Relaxed structures from a DFT study of a Si dangling bond (backed by three Si) near the interface of HfO2 on Si(001)

They can include metastable forms and reference structures, such as a clean host or a free molecule. Learned potentials proposed many of the starting structures, and made any amorphous part.

A reaction's end (H5Hf39O91Si104, net moment 1 μB), relaxed in r2SCAN:
239
Lattice="10.8885 0 0 0 10.8885 0 -0.3885 -0.5417 31.6355" pbc="T T T"
O 1.295 9.338 0.127
O 1.191 4.119 0.237
Si 7.622 8.366 0.373
Si 0.145 10.483 0.411
Si 5.332 10.686 0.424
Si 2.413 3.052 0.531
Si 10.872 5.154 0.655
Si 2.364 8.218 0.68
Si 7.438 3.122 0.843
Si 5.84 4.927 0.754
Si 1.241 1.3 1.684
Si 9.309 9.461 1.688
Si 6.504 1.282 1.891
Si 9.314 3.998 1.946
Si 3.966 4.082 1.93
Si 6.69 6.777 1.888
Si 3.907 9.483 1.881
Si 1.13 6.729 1.962
Si 8.008 10.831 3.132
Si 2.546 0.002 3.186
Si 10.738 2.581 3.161
Si 5.272 8.102 3.222
Si 10.614 8.131 3.195
Si 5.196 2.638 3.303
Si 2.581 5.428 3.269
Si 8.048 5.459 3.296
Si 1.196 3.999 4.543
Si 1.147 9.503 4.522
Si 6.657 9.482 4.541
Si 9.354 1.282 4.551
Si 6.625 4.045 4.577
Si 3.907 6.786 4.629
Si 3.862 1.293 4.653
Si 9.379 6.788 4.665
Si 5.287 -0.063 5.929
Si 10.694 -0.056 5.933
Si 8.007 2.668 5.909
Si 10.757 5.384 5.933
Si 2.516 8.15 5.922
Si 2.523 2.678 5.972
Si 5.266 5.401 5.957
Si 7.984 8.143 5.958
Si 1.157 1.311 7.302
Si 6.642 1.311 7.295
Si 3.904 4.038 7.325
Si 9.368 4.032 7.273
Si 1.204 6.756 7.313
Si 6.631 6.774 7.303
Si 3.907 9.48 7.282
Si 9.349 9.485 7.325
Si 2.552 -0.04 8.624
Si 8.017 5.41 8.618
Si 5.253 8.116 8.649
Si 7.99 -0.039 8.681
Si 5.279 2.668 8.662
Si 10.707 2.684 8.654
Si 2.56 5.406 8.691
Si 10.712 8.111 8.666
Si 3.887 1.305 10.014
Si 9.36 1.336 10.025
Si 1.18 4.03 10.04
Si 6.662 4.066 9.982
Si 9.357 6.739 10.03
Si 3.936 6.761 10.049
Si 1.214 9.485 9.995
Si 6.6 9.476 10.026
Si -0.129 -0.022 11.339
Si 5.228 -0.048 11.382
Si 2.546 2.662 11.394
Si 8.019 2.737 11.352
Si 5.309 5.382 11.38
Si 10.726 5.398 11.408
Si 2.565 8.136 11.371
Si 7.948 8.074 11.359
Si 6.58 1.415 12.632
Si 9.357 9.479 12.588
Si 3.942 4.015 12.729
Si 1.251 6.752 12.734
Si 1.198 1.31 12.796
Si 9.372 4.047 12.799
Si 6.63 6.714 12.809
Si 3.886 9.473 12.794
Si 7.993 0.034 13.799
Si 10.695 8.134 13.949
Si 5.272 2.68 14.136
Si 2.658 5.397 14.096
Si 5.227 8.069 14.14
Si 2.548 -0.04 14.192
Si -0.117 2.715 14.17
Si 8.004 5.359 14.205
Si 6.689 9.586 15.148
Si 9.241 1.31 15.296
Si 9.482 6.755 15.407
Si 1.123 9.408 15.423
Si 1.323 4.082 15.527
Si 3.967 1.29 15.577
Si 6.601 4.008 15.606
Si 3.933 6.709 15.642
Si 8.129 8.337 16.417
Si 10.336 10.596 16.542
Si 5.566 -0.026 16.747
Si 0.35 5.862 16.712
Si 1.992 7.612 16.651
Si 7.687 2.278 16.781
Si 2.929 2.96 16.9
Si 5.159 5.192 17.104
O 9.188 9.483 17.205
O 6.645 1.093 17.346
O 7.008 7.641 17.335
O 4.051 4.007 17.61
O 10.603 0.425 18.015
H 8.39 2.826 17.97
O 5.024 9.876 17.977
H 2.175 8.053 18.055
O -0.01 5.42 18.233
O 2.378 2.337 18.322
O 5.754 5.75 18.539
Hf 5.983 7.997 19.008
Hf 9.233 10.229 19.289
Hf 0.995 1.395 19.446
O 7.715 8.989 19.413
O 1.68 10.297 19.547
O 3.916 7.887 19.584
Hf 3.684 9.994 19.694
O 10.583 2.843 19.794
O 8.089 0.897 19.883
O 4.324 1.062 19.934
O 8.585 6.158 19.856
O 5.966 3.014 20.026
Hf 10.124 4.864 19.963
Hf 3.931 3.168 20.162
O 10.115 8.751 20.307
Hf 6.826 4.961 20.422
O 2.485 4.566 20.486
O 8.501 3.78 20.637
O 5.485 9.739 20.636
O 6.516 7.132 20.74
O 10.491 0.382 20.777
Hf 6.246 0.907 20.753
O 2.084 1.974 21.074
O 4.819 5.065 21.054
Hf 3.347 6.623 21.13
Hf 8.38 7.848 21.154
Hf 9.214 2.017 21.364
Hf 0.864 9.593 21.47
O 0.354 5.284 21.552
O 1.528 7.655 21.581
O 2.956 10.077 21.638
O 7.62 9.909 21.893
O 7.304 1.959 22.17
O 4.052 2.888 22.233
Hf 1.673 3.814 22.274
O 4.426 7.671 22.336
O 9.153 6.363 22.423
O 6.907 4.94 22.493
O -0.222 2.841 22.558
O 5.248 0.486 22.65
Hf 3.196 0.884 22.732
Hf 5.701 9.122 22.741
O 3.046 5.441 22.939
O 10.204 8.749 22.864
Hf 0.177 6.78 22.995
Hf 5.021 4.532 23.208
O 7.419 7.968 23.241
O 1.077 -0.223 23.259
O 9.233 0.775 23.372
O 2.042 2.275 23.693
Hf 8.629 9.768 23.698
Hf 7.845 6.022 23.998
Hf 0.206 1.501 24.077
Hf 6.757 1.481 24.052
O 0.883 5.058 24.081
O 5.991 3.255 24.446
O 1.66 7.743 24.351
O 6.688 10.362 24.441
O 3.303 -0.243 24.494
O 5.741 5.999 24.51
O 9.959 6.673 24.85
O 4.976 8.599 24.76
Hf 2.632 6.009 24.951
O 3.685 4.262 25.096
O 8.576 4.431 25.202
Hf 1.657 9.597 25.255
O 5.133 1.325 25.58
O 0.216 2.88 25.553
O 8.03 1.531 25.706
O 8.872 9.626 25.7
O 0.727 0.425 25.793
Hf 10.537 4.841 25.776
O 7.677 7.05 25.837
Hf 4.768 10.275 25.905
Hf 5.708 7.271 26.081
Hf 4.436 3.004 26.374
O 3.702 6.833 26.499
O 1.431 5.711 26.579
Hf 9.431 7.794 26.569
O 0.354 8.737 26.731
Hf 7.836 3.24 26.756
O 3.037 9.485 26.789
O 6.012 4.191 26.925
O 6.247 9.204 27.058
Hf 8.009 -0.161 27.289
Hf 0.489 1.831 27.343
O 2.542 2.699 27.307
O 9.755 3.43 27.417
O 9.893 6.016 27.538
O 4.506 0.304 27.94
O 9.811 0.527 27.864
O 7.078 1.681 27.948
O 6.163 6.731 28.113
Hf 2.405 6.762 28.121
O 8.912 8.926 28.214
O 1.438 0.244 28.543
O 4.725 2.952 28.731
O 3.712 5.314 28.689
Hf -0.075 9.751 28.71
Hf 3.127 9.967 28.824
O 7.796 4.215 28.912
Hf 5.731 4.933 28.875
Hf 10.296 4.693 29.038
O 1.621 8.495 29.006
O 0.605 2.998 29.068
Hf 2.574 3.596 29.135
O 6.953 -0.442 29.197
O 1.301 5.413 29.212
O 4.314 8.368 29.154
Hf 6.324 8.489 29.193
Hf 5.669 1.177 29.289
H 7.793 3.536 29.61
O 7.467 7.356 30.468
O 10.191 10.301 30.529
O 4.417 -0.081 30.608
H 7.985 1.455 30.668
O 2.798 2.414 30.725
O 7.247 2.082 30.776
O 5.423 4.759 30.802
O 9.779 5.071 30.895
H 2.635 7.01 31.155
O 6.05 8.991 31.537

A reaction's end (H5Hf39O91Si104, net moment 1 μB), relaxed in r2SCAN:
239
Lattice="10.8885 0 0 0 10.8885 0 -0.3885 -0.5417 31.6355" pbc="T T T"
O 1.251 4.217 0.211
O 1.303 9.35 0.173
Si 7.616 8.39 0.362
Si 0.151 10.503 0.398
Si 5.322 10.7 0.41
H 9.714 2.794 0.533
Si 2.414 3.096 0.511
Si -0.006 5.195 0.633
Si 7.22 3.182 0.676
Si 2.366 8.217 0.693
Si 5.727 5.04 0.751
Si 1.236 1.334 1.665
Si 9.32 3.817 1.676
Si 9.3 9.497 1.671
Si 6.479 1.323 1.86
Si 6.679 6.816 1.887
Si 3.908 9.496 1.876
Si 3.923 4.124 1.954
Si 1.109 6.754 1.976
Si 7.991 -0.013 3.104
Si 10.726 2.606 3.138
Si 2.54 0.023 3.161
Si 8.039 5.432 3.218
Si 5.273 8.138 3.231
Si 10.593 8.162 3.188
Si 5.175 2.658 3.288
Si 2.538 5.449 3.292
Si 9.348 1.304 4.527
Si 1.157 4.017 4.545
Si 6.625 4.054 4.539
Si 1.14 9.525 4.502
Si 6.655 9.521 4.53
Si 3.847 1.312 4.634
Si 3.9 6.805 4.614
Si 9.352 6.774 4.61
Si 5.277 -0.038 5.919
Si 10.687 -0.04 5.914
Si 7.995 2.687 5.89
Si 5.267 5.411 5.929
Si 10.729 5.405 5.925
Si 7.973 8.15 5.924
Si 2.505 8.172 5.908
Si 2.501 2.692 5.956
Si 1.144 1.325 7.289
Si 6.633 1.332 7.28
Si 9.349 4.049 7.262
Si 3.896 4.051 7.298
Si 1.189 6.776 7.294
Si 6.621 6.788 7.279
Si 3.896 9.5 7.267
Si 9.341 9.491 7.297
Si 2.539 -0.025 8.616
Si 10.696 2.7 8.642
Si 7.999 5.424 8.609
Si 5.243 8.131 8.633
Si 7.982 -0.033 8.66
Si 5.268 2.686 8.651
Si 2.549 5.419 8.671
Si 10.702 8.128 8.655
Si 3.879 1.32 10.001
Si 9.352 1.344 10.007
Si 1.173 4.042 10.023
Si 6.649 4.079 9.973
Si 3.926 6.772 10.03
Si 9.346 6.751 10.015
Si 1.204 9.498 9.984
Si 6.593 9.486 10.008
Si -0.137 -0.01 11.333
Si 8.009 2.745 11.34
Si 5.221 -0.04 11.371
Si 2.536 2.675 11.387
Si 5.297 5.394 11.374
Si 10.716 5.407 11.396
Si 2.556 8.147 11.36
Si 7.938 8.086 11.352
Si 6.577 1.421 12.622
Si 9.349 9.489 12.581
Si 3.931 4.028 12.722
Si 1.238 6.764 12.72
Si 1.19 1.321 12.789
Si 9.362 4.054 12.787
Si 6.62 6.725 12.802
Si 3.88 9.48 12.782
Si 7.986 0.041 13.805
Si 10.686 8.142 13.953
Si 5.268 2.69 14.129
Si 2.644 5.41 14.095
Si 5.217 8.081 14.138
Si 2.542 -0.034 14.186
Si -0.128 2.724 14.166
Si 7.995 5.365 14.2
Si 6.685 9.587 15.148
Si 9.24 1.315 15.299
Si 9.473 6.757 15.409
Si 1.122 9.412 15.422
Si 1.313 4.085 15.518
Si 3.964 1.295 15.562
Si 6.596 4.016 15.603
Si 3.924 6.719 15.639
Si 8.119 8.336 16.428
Si 10.334 10.597 16.551
Si 5.558 -0.024 16.747
Si 0.343 5.86 16.721
Si 1.986 7.616 16.659
Si 7.683 2.286 16.787
Si 2.919 2.955 16.889
Si 5.148 5.196 17.104
O 9.186 9.48 17.194
O 6.638 1.1 17.329
O 6.986 7.64 17.324
O 4.036 4.011 17.569
O 10.603 0.419 18.015
H 8.383 2.833 17.976
O 5.012 9.878 17.96
H 2.167 8.053 18.062
O -0.006 5.411 18.234
O 2.36 2.311 18.284
O 5.74 5.747 18.533
Hf 5.983 7.988 19.029
Hf 9.243 10.219 19.299
O 7.728 8.972 19.399
Hf 1.009 1.39 19.459
O 1.685 10.287 19.537
O 3.918 7.876 19.576
Hf 3.688 9.988 19.699
O 10.59 2.833 19.784
O 8.588 6.139 19.842
O 8.099 0.888 19.872
O 4.347 1.049 19.924
O 5.989 3.005 20.019
Hf 10.128 4.852 19.976
Hf 3.961 3.154 20.215
O 10.126 8.735 20.303
Hf 6.842 4.941 20.439
O 2.504 4.548 20.488
O 5.501 9.711 20.616
O 8.518 3.767 20.657
O 6.527 7.113 20.739
O 10.501 0.369 20.77
Hf 6.262 0.87 20.76
O 2.106 1.965 21.071
O 4.835 5.046 21.065
Hf 3.358 6.609 21.138
Hf 8.39 7.84 21.158
Hf 9.225 1.996 21.376
O 0.371 5.278 21.547
Hf 0.876 9.578 21.472
O 1.544 7.642 21.573
O 2.968 10.063 21.63
O 7.635 9.898 21.875
O 7.312 1.931 22.171
O 4.084 2.86 22.253
Hf 1.679 3.808 22.283
O 4.437 7.663 22.333
O 9.167 6.354 22.408
O -0.209 2.833 22.549
O 6.925 4.926 22.495
O 5.253 0.447 22.642
Hf 3.2 0.856 22.754
Hf 5.713 9.11 22.762
O 3.061 5.424 22.94
O 10.224 8.742 22.858
Hf 0.191 6.772 22.998
O 1.104 -0.22 23.241
Hf 5.042 4.522 23.233
O 7.441 7.963 23.232
O 9.269 0.756 23.341
O 2.053 2.27 23.69
Hf 8.644 9.763 23.698
Hf 7.865 6.013 24
Hf 0.218 1.49 24.08
Hf 6.758 1.474 24.062
O 0.892 5.044 24.071
O 1.671 7.731 24.337
O 6.719 10.352 24.432
O 3.312 -0.261 24.498
O 6.031 3.261 24.453
O 5.761 6.002 24.498
O 9.97 6.665 24.839
O 4.995 8.601 24.759
Hf 2.644 5.994 24.955
O 3.713 4.257 25.11
O 8.595 4.427 25.189
Hf 1.667 9.576 25.265
O 0.226 2.871 25.547
O 5.127 1.32 25.55
O 8.061 1.536 25.666
O 8.897 9.613 25.691
O 0.736 0.41 25.783
Hf 10.55 4.829 25.775
O 7.689 7.04 25.832
Hf 4.767 10.274 25.934
Hf 5.717 7.261 26.083
Hf 4.446 2.985 26.404
O 3.706 6.846 26.478
O 1.435 5.715 26.567
Hf 9.441 7.78 26.569
Hf 7.845 3.236 26.743
O 0.375 8.708 26.726
O 3.037 9.47 26.786
O 6.031 4.186 26.922
O 6.252 9.171 27.045
Hf 8.031 -0.174 27.292
Hf 0.497 1.828 27.344
O 2.53 2.7 27.293
O 9.765 3.429 27.405
O 9.896 6.001 27.533
O 9.826 0.518 27.845
O 4.507 0.301 27.925
O 7.085 1.657 27.887
O 6.166 6.701 28.112
Hf 2.419 6.778 28.112
O 8.935 8.915 28.203
O 1.452 0.249 28.532
O 3.718 5.307 28.626
O 4.712 2.955 28.689
Hf -0.048 9.741 28.694
Hf 3.155 10.002 28.831
O 7.802 4.178 28.935
Hf 5.736 4.904 28.895
Hf 10.3 4.687 29.038
O 1.634 8.503 29.017
O 0.612 2.998 29.066
Hf 2.586 3.604 29.117
O 4.308 8.357 29.134
O 6.958 -0.473 29.166
O 1.31 5.417 29.191
Hf 6.311 8.475 29.17
Hf 5.767 1.203 29.327
H 7.746 3.46 29.601
O 7.461 7.363 30.469
O 10.229 10.269 30.508
O 4.405 -0.091 30.597
O 6.82 2.252 30.712
O 2.817 2.431 30.725
O 5.266 4.903 30.81
O 9.811 5.16 30.885
H 2.628 7.002 31.17
O 6.045 9.006 31.546

A reaction's end (H5Hf39O91Si104, net moment 1 μB), relaxed in r2SCAN:
239
Lattice="10.8885 0 0 0 10.8885 0 -0.3885 -0.5417 31.6355" pbc="T T T"
O 1.404 9.338 0.148
O 1.153 4.136 0.254
Si 7.566 8.394 0.343
Si 0.252 10.476 0.368
Si 5.293 10.695 0.413
Si 2.396 3.097 0.529
H 8.734 0.08 0.615
Si 10.832 5.178 0.647
Si 7.328 3.143 0.693
Si 2.417 8.184 0.72
Si 5.784 4.996 0.762
Si 9.172 9.736 1.483
Si 1.239 1.326 1.685
Si 6.465 1.323 1.87
Si 9.23 3.99 1.855
Si 3.921 4.14 1.948
Si 6.67 6.818 1.898
Si 3.905 9.503 1.917
Si 1.083 6.755 1.967
Si 10.677 2.61 3.115
Si 2.527 0.024 3.196
Si 7.924 -0.015 3.174
Si 10.599 8.185 3.196
Si 5.153 2.665 3.287
Si 2.524 5.454 3.291
Si 8.026 5.458 3.261
Si 5.268 8.134 3.251
Si 9.321 1.314 4.54
Si 1.137 4.01 4.531
Si 1.123 9.532 4.526
Si 6.594 4.066 4.558
Si 3.877 6.811 4.626
Si 9.345 6.812 4.628
Si 6.626 9.504 4.585
Si 3.836 1.325 4.652
Si 5.253 -0.032 5.946
Si 10.664 -0.029 5.927
Si 7.971 2.699 5.905
Si 5.24 5.415 5.948
Si 10.718 5.408 5.924
Si 2.49 8.177 5.927
Si 2.48 2.7 5.964
Si 7.963 8.152 5.963
Si 1.126 1.333 7.3
Si 6.616 1.339 7.296
Si 3.871 4.058 7.313
Si 9.333 4.059 7.27
Si 1.172 6.776 7.304
Si 6.602 6.786 7.299
Si 3.876 9.506 7.291
Si 9.326 9.503 7.319
Si 2.518 -0.017 8.632
Si 7.984 5.428 8.625
Si 5.229 8.137 8.649
Si 7.965 -0.023 8.679
Si 5.249 2.693 8.663
Si 10.679 2.708 8.652
Si 2.531 5.425 8.687
Si 10.688 8.133 8.667
Si 3.862 1.326 10.014
Si 9.337 1.353 10.021
Si 1.155 4.048 10.036
Si 6.634 4.083 9.986
Si 3.911 6.779 10.043
Si 9.33 6.758 10.027
Si 1.189 9.502 9.998
Si 6.578 9.493 10.024
Si 10.737 -0.004 11.345
Si 5.206 -0.033 11.383
Si 2.521 2.683 11.399
Si 7.996 2.752 11.353
Si 5.284 5.401 11.385
Si 10.701 5.414 11.408
Si 7.925 8.093 11.366
Si 2.543 8.154 11.373
Si 6.563 1.428 12.632
Si 9.337 9.496 12.592
Si 3.918 4.035 12.732
Si 1.225 6.77 12.73
Si 1.177 1.327 12.799
Si 9.349 4.061 12.798
Si 6.607 6.731 12.813
Si 3.867 9.487 12.794
Si 7.975 0.05 13.814
Si 10.675 8.149 13.962
Si 5.257 2.697 14.138
Si 2.633 5.418 14.104
Si 5.206 8.088 14.149
Si 2.53 -0.027 14.196
Si -0.14 2.731 14.176
Si 7.984 5.372 14.211
Si 6.677 9.593 15.155
Si 9.229 1.322 15.309
Si 9.464 6.762 15.418
Si 1.112 9.418 15.43
Si 1.304 4.091 15.526
Si 3.955 1.301 15.569
Si 6.587 4.021 15.61
Si 3.914 6.726 15.649
Si 8.111 8.342 16.433
Si 10.325 10.603 16.556
Si 0.335 5.866 16.728
Si 1.976 7.622 16.669
Si 5.55 -0.017 16.752
Si 7.673 2.293 16.797
Si 2.912 2.963 16.895
Si 5.142 5.203 17.109
O 9.178 9.486 17.199
O 6.627 1.107 17.339
O 6.975 7.644 17.325
O 4.03 4.018 17.576
O 10.596 0.423 18.02
H 8.372 2.841 17.986
O 5.005 9.882 17.961
H 2.154 8.058 18.072
O -0.009 5.415 18.242
O 2.359 2.319 18.292
O 5.737 5.75 18.538
Hf 5.981 7.991 19.034
Hf 9.239 10.221 19.305
O 7.729 8.969 19.399
Hf 1.005 1.392 19.46
O 1.683 10.289 19.536
O 3.917 7.879 19.577
Hf 3.686 9.991 19.7
O 10.586 2.835 19.784
O 8.585 6.139 19.842
O 8.096 0.891 19.874
O 4.341 1.054 19.923
O 5.986 3.005 20.018
Hf 10.126 4.853 19.983
Hf 3.955 3.159 20.206
O 10.126 8.735 20.305
Hf 6.841 4.944 20.439
O 2.503 4.554 20.487
O 5.503 9.718 20.613
O 8.515 3.767 20.658
O 6.527 7.116 20.744
O 10.5 0.371 20.774
Hf 6.257 0.884 20.757
O 2.102 1.968 21.07
O 4.834 5.049 21.063
Hf 3.358 6.612 21.139
Hf 8.392 7.839 21.161
Hf 9.224 1.998 21.378
O 0.374 5.278 21.55
Hf 0.876 9.579 21.47
O 1.544 7.644 21.571
O 2.967 10.064 21.629
O 7.645 9.889 21.872
O 7.313 1.934 22.173
O 4.078 2.866 22.246
Hf 1.683 3.81 22.285
O 4.439 7.667 22.332
O 9.171 6.352 22.407
O -0.208 2.835 22.549
O 6.926 4.923 22.494
O 5.256 0.454 22.636
Hf 3.205 0.86 22.748
Hf 5.718 9.111 22.758
O 3.061 5.429 22.94
O 10.229 8.741 22.862
Hf 0.196 6.772 22.998
O 1.106 -0.22 23.241
Hf 5.039 4.525 23.227
O 7.445 7.959 23.235
O 9.268 0.757 23.343
O 2.056 2.27 23.689
Hf 8.647 9.762 23.698
Hf 7.871 6.007 24
Hf 0.22 1.492 24.078
Hf 6.766 1.475 24.066
O 0.897 5.045 24.075
O 1.68 7.73 24.332
O 6.011 3.253 24.447
O 6.72 10.351 24.421
O 3.325 -0.256 24.489
O 5.77 5.997 24.496
O 9.976 6.664 24.839
O 5.002 8.598 24.756
Hf 2.645 5.996 24.961
O 3.717 4.262 25.106
O 8.601 4.425 25.198
Hf 1.674 9.582 25.247
O 0.231 2.875 25.542
O 5.143 1.313 25.563
O 8.066 1.539 25.67
O 8.887 9.613 25.693
O 0.746 0.417 25.778
Hf 10.561 4.835 25.779
O 7.697 7.035 25.831
Hf 4.772 10.269 25.933
Hf 5.726 7.258 26.078
Hf 4.465 2.99 26.392
O 3.718 6.846 26.477
O 1.448 5.714 26.58
Hf 9.446 7.779 26.564
O 0.375 8.718 26.697
Hf 7.868 3.23 26.759
O 3.038 9.479 26.774
O 6.052 4.175 26.924
O 6.253 9.161 27.047
Hf 8.041 -0.184 27.304
Hf 0.514 1.837 27.336
O 2.553 2.701 27.285
O 9.791 3.443 27.41
O 9.909 6.011 27.54
O 9.836 0.531 27.836
O 4.535 0.279 27.936
O 7.105 1.645 27.902
O 6.17 6.693 28.107
Hf 2.464 6.789 28.13
O 8.958 8.923 28.199
O 1.473 0.26 28.509
O 3.748 5.299 28.636
O 4.733 2.941 28.7
Hf -0.026 9.742 28.651
Hf 3.155 10.01 28.825
O 7.817 4.159 28.933
Hf 5.762 4.892 28.9
Hf 10.334 4.699 29.04
O 1.633 8.505 28.998
O 0.636 3.005 29.062
Hf 2.611 3.602 29.112
O 4.261 8.313 29.094
O 6.959 -0.497 29.175
O 1.342 5.423 29.211
Hf 6.27 8.463 29.165
Hf 5.793 1.195 29.341
H 7.771 3.446 29.607
O 7.422 7.351 30.455
O 10.325 10.255 30.486
O 4.379 -0.098 30.595
O 6.889 2.214 30.724
O 2.8 2.458 30.743
O 5.32 4.859 30.82
O 9.796 5.136 30.881
H 2.711 6.951 31.224
O 5.943 8.951 31.515

A reaction's end (H5Hf39O91Si104, net moment 1 μB), relaxed in r2SCAN:
239
Lattice="10.8885 0 0 0 10.8885 0 -0.3885 -0.5417 31.6355" pbc="T T T"
O 1.298 9.368 0.123
O 1.187 4.168 0.231
Si 7.654 8.426 0.364
Si 0.14 10.501 0.396
Si 5.372 10.758 0.389
Si 2.397 3.088 0.52
Si 10.853 5.191 0.639
Si 5.834 4.969 0.742
Si 2.374 8.247 0.662
Si 7.435 3.155 0.792
Si 1.233 1.331 1.667
Si 9.323 9.496 1.707
Si 3.932 9.526 1.836
Si 6.521 1.33 1.888
Si 9.306 4.022 1.928
Si 3.966 4.109 1.92
Si 1.13 6.763 1.946
Si 6.699 6.821 1.867
Si 8.014 -0.017 3.137
Si 2.559 0.029 3.159
Si 10.734 2.611 3.152
Si 5.279 8.143 3.204
Si 10.63 8.161 3.202
Si 5.205 2.677 3.301
Si 2.579 5.457 3.258
Si 8.047 5.49 3.281
Si 1.198 4.026 4.537
Si 1.166 9.535 4.517
Si 6.661 9.513 4.538
Si 3.868 1.319 4.639
Si 9.362 1.314 4.555
Si 6.631 4.082 4.578
Si 3.913 6.819 4.612
Si 9.385 6.81 4.658
Si 5.291 -0.036 5.928
Si 10.708 -0.028 5.931
Si 8.011 2.701 5.913
Si 10.761 5.408 5.934
Si 2.527 8.178 5.921
Si 2.529 2.703 5.965
Si 5.269 5.436 5.955
Si 7.99 8.169 5.954
Si 1.169 1.336 7.306
Si 6.648 1.337 7.296
Si 3.91 4.065 7.322
Si 9.376 4.058 7.281
Si 1.212 6.782 7.313
Si 6.638 6.801 7.307
Si 3.916 9.505 7.287
Si 9.359 9.509 7.323
Si 2.558 -0.019 8.633
Si 8.022 5.434 8.627
Si 7.999 -0.017 8.682
Si 5.285 2.693 8.665
Si 10.717 2.707 8.662
Si 2.566 5.429 8.695
Si 5.262 8.141 8.659
Si 10.719 8.134 8.669
Si 3.896 1.328 10.02
Si 9.371 1.355 10.032
Si 1.19 4.052 10.049
Si 6.669 4.085 9.992
Si 9.367 6.761 10.038
Si 1.222 9.503 10.006
Si 6.612 9.5 10.034
Si 3.945 6.78 10.057
Si -0.121 -0.003 11.35
Si 5.239 -0.023 11.389
Si 2.557 2.682 11.406
Si 8.029 2.755 11.361
Si 5.316 5.398 11.393
Si 10.736 5.419 11.418
Si 2.572 8.149 11.384
Si 7.957 8.093 11.368
Si 6.592 1.436 12.647
Si 9.365 9.495 12.599
Si 3.955 4.027 12.75
Si 1.209 1.329 12.807
Si 9.382 4.067 12.809
Si 6.641 6.727 12.819
Si 1.265 6.759 12.754
Si 3.899 9.492 12.798
Si 7.998 0.046 13.809
Si 10.703 8.146 13.953
Si 2.667 5.4 14.121
Si 5.232 8.082 14.143
Si 2.564 -0.021 14.198
Si -0.106 2.734 14.18
Si 5.293 2.699 14.157
Si 8.012 5.372 14.221
Si 6.694 9.591 15.157
Si 9.244 1.332 15.297
Si 9.494 6.769 15.418
Si 1.135 9.423 15.417
Si 3.99 1.298 15.59
Si 6.615 4.03 15.643
Si 1.335 4.079 15.56
Si 3.945 6.726 15.653
Si 8.141 8.351 16.423
Si 10.361 -0.261 16.525
Si 0.359 5.873 16.724
Si 1.998 7.628 16.65
Si 5.581 -0.031 16.764
Si 7.697 2.282 16.8
Si 2.959 2.957 16.928
Si 5.164 5.224 17.132
O 9.208 9.51 17.196
O 6.671 1.079 17.355
O 7.044 7.678 17.387
O 4.049 4.046 17.602
O 10.646 0.45 18.005
H 8.418 2.811 17.987
H 2.186 8.094 18.046
O 5.035 9.867 18.006
O -0.018 5.428 18.248
O 2.475 2.276 18.356
O 5.733 5.812 18.58
Hf 5.988 7.98 19.05
Hf 9.278 10.228 19.252
Hf 1.033 1.398 19.465
O 7.724 9.017 19.464
O 1.694 10.289 19.543
O 3.887 7.824 19.605
Hf 3.671 9.946 19.688
O 10.624 2.849 19.834
O 8.55 6.174 19.845
O 8.113 0.859 19.918
O 6.001 3.15 19.859
Hf 10.1 4.854 19.96
O 4.462 0.965 20.079
Hf 4.059 3.084 20.238
O 10.154 8.733 20.232
Hf 6.811 4.945 20.449
O 2.536 4.459 20.493
O 5.447 9.565 20.64
O 8.505 3.772 20.673
O 10.515 0.369 20.761
Hf 6.345 0.589 20.89
O 6.515 7.195 20.876
O 2.157 1.909 21.104
O 4.829 5.024 21.133
Hf 3.256 6.485 21.07
Hf 8.457 7.832 21.136
Hf 9.201 1.993 21.38
O 0.383 5.255 21.511
Hf 0.872 9.565 21.458
O 1.498 7.61 21.562
O 2.955 10.029 21.642
O 7.529 9.934 21.943
O 7.258 1.889 22.186
O 4.283 2.718 22.304
Hf 1.634 3.735 22.255
O 9.146 6.301 22.389
O 4.27 7.504 22.369
O 6.913 4.88 22.526
O -0.231 2.805 22.577
O 10.119 8.695 22.749
Hf 5.646 8.814 22.652
O 5.321 0.187 22.804
Hf 3.275 0.799 22.772
O 3.03 5.29 22.932
Hf 0.165 6.731 22.986
O 1.022 -0.331 23.281
O 9.272 0.714 23.285
Hf 5.046 4.468 23.272
O 7.466 7.979 23.285
O 2.058 2.195 23.661
Hf 8.651 9.742 23.688
O 0.855 5.009 24.043
Hf 7.836 6.012 23.988
Hf 0.215 1.433 24.08
Hf 6.725 1.498 24.103
O 1.633 7.681 24.329
O 3.238 -0.375 24.486
O 5.71 6.036 24.474
O 6.205 3.319 24.615
O 5.104 8.659 24.697
O 9.951 6.667 24.818
Hf 2.628 5.939 24.916
O 6.859 -0.333 25.005
O 3.725 4.209 25.112
O 8.598 4.478 25.148
O 4.896 1.385 25.331
Hf 1.623 9.524 25.281
O 0.237 2.841 25.539
O 8.209 1.677 25.578
O 9.093 9.575 25.618
Hf 10.528 4.785 25.749
O 0.717 0.37 25.801
O 7.648 7.031 25.844
Hf 4.768 10.322 25.846
Hf 5.682 7.279 26.103
O 3.657 6.837 26.448
Hf 4.4 2.959 26.457
O 1.407 5.653 26.519
Hf 7.733 3.318 26.629
Hf 9.425 7.735 26.563
O 0.406 8.585 26.81
O 3.053 9.436 26.782
O 5.905 4.298 26.935
Hf 7.917 -0.152 27.004
O 6.195 9.184 27.06
Hf 0.403 1.804 27.34
O 2.493 2.731 27.322
O 9.675 3.41 27.36
O 9.868 5.968 27.5
O 6.825 1.691 27.603
O 4.418 0.404 27.84
O 9.728 0.5 27.784
Hf 2.263 6.769 28.046
O 6.133 6.787 28.131
O 8.827 8.907 28.133
O 1.366 0.239 28.515
O 4.67 3.012 28.748
O 3.618 5.39 28.697
Hf -0.151 9.763 28.676
Hf 3.109 9.964 28.773
O 7.726 4.219 28.87
Hf 5.648 5 28.867
Hf 10.19 4.65 29.012
O 1.637 8.51 29.028
O 6.975 -0.323 29.065
O 0.524 2.99 29.054
Hf 2.495 3.638 29.129
Hf 5.637 1.206 29.199
O 1.191 5.42 29.154
O 4.429 8.551 29.228
Hf 6.426 8.576 29.161
H 7.713 3.54 29.568
O 7.537 7.426 30.468
O 10.154 10.276 30.51
O 4.474 0.045 30.598
H 7.92 1.428 30.616
O 7.217 2.095 30.711
O 2.747 2.446 30.702
O 5.382 4.819 30.801
O 9.734 5.068 30.882
H 2.628 7.026 31.137
O 6.131 9.095 31.523
